Relaxed point defects in BeBaTe2 (I-42d)

Each is one defect in a periodic cell, named by the atoms that it adds and removes. Nearby atoms may have rearranged, and its site needn't be the most stable one. Unless it was free, the lattice is the bulk crystal's, which may come from another functional.

One Be vacancy (Ba16Be15Te32), relaxed in r2SCAN:
63
Lattice="7.7149 7.7149 -8.4648 15.4298 15.4298 0 0 -15.4298 16.9295" pbc="T T T"
Be 15.43 15.43 -8.463
Te 14.299 13.489 -7.416
Ba 7.715 7.715 -4.401
Be 11.567 11.551 -4.256
Ba 15.43 15.43 -4.056
Te 10.412 9.607 -3.23
Te 18.166 17.369 -3.164
Ba 7.731 3.905 -2.133
Be 11.58 7.711 -2.126
Be 19.321 15.445 -2.071
Ba 15.465 11.635 -2.021
Te 5.841 1.165 -1.094
Te 13.515 8.875 -1.083
Te 9.655 6.585 -1.046
Te 17.454 14.3 -0.935
Be 7.715 0 0.017
Ba 3.874 3.873 -0.043
Ba 11.554 3.874 0.045
Ba 11.556 11.557 -0.043
Ba 19.305 11.556 0.045
Te 14.301 13.407 0.933
Te 8.876 1.913 1.092
Te 14.264 5.839 1.098
Te 16.595 9.591 1.098
Te 21.984 13.517 1.092
Ba 3.791 0.038 2.021
Be 7.71 3.85 2.131
Ba 11.525 7.733 2.134
Be 15.443 11.543 2.074
Te 5.77 2.704 3.148
Te 1.939 -2.735 3.169
Te 9.607 5.018 3.234
Te 13.492 10.428 3.161
Ba 7.715 0 4.232
Ba 15.43 7.715 4.236
Be 3.882 -3.86 4.259
Be 11.548 3.86 4.259
Te 5.011 -1.944 5.325
Te 10.419 1.944 5.325
Te 12.713 5.774 5.312
Te 18.146 9.655 5.312
Be 11.565 0.004 6.339
Ba 15.414 3.81 6.332
Ba 7.68 -3.921 6.444
Be 19.254 7.7 6.393
Te 9.63 -1.16 7.381
Te 13.49 1.13 7.419
Te 17.303 6.55 7.37
Te 5.691 -6.585 7.53
Be 7.715 0 8.455
Te 8.843 -5.692 9.398
Te 16.561 1.941 9.513
Ba 3.924 -7.753 10.485
Be 7.701 -3.829 10.538
Ba 11.62 -0.019 10.598
Be 15.435 3.865 10.596
Te 1.944 -10.419 11.613
Te 5.775 -4.98 11.634
Te 9.652 -2.713 11.626
Te 13.538 2.697 11.699
Be 3.863 -11.551 12.674
Te 5.018 -9.607 13.699
Te 12.694 -1.939 13.765
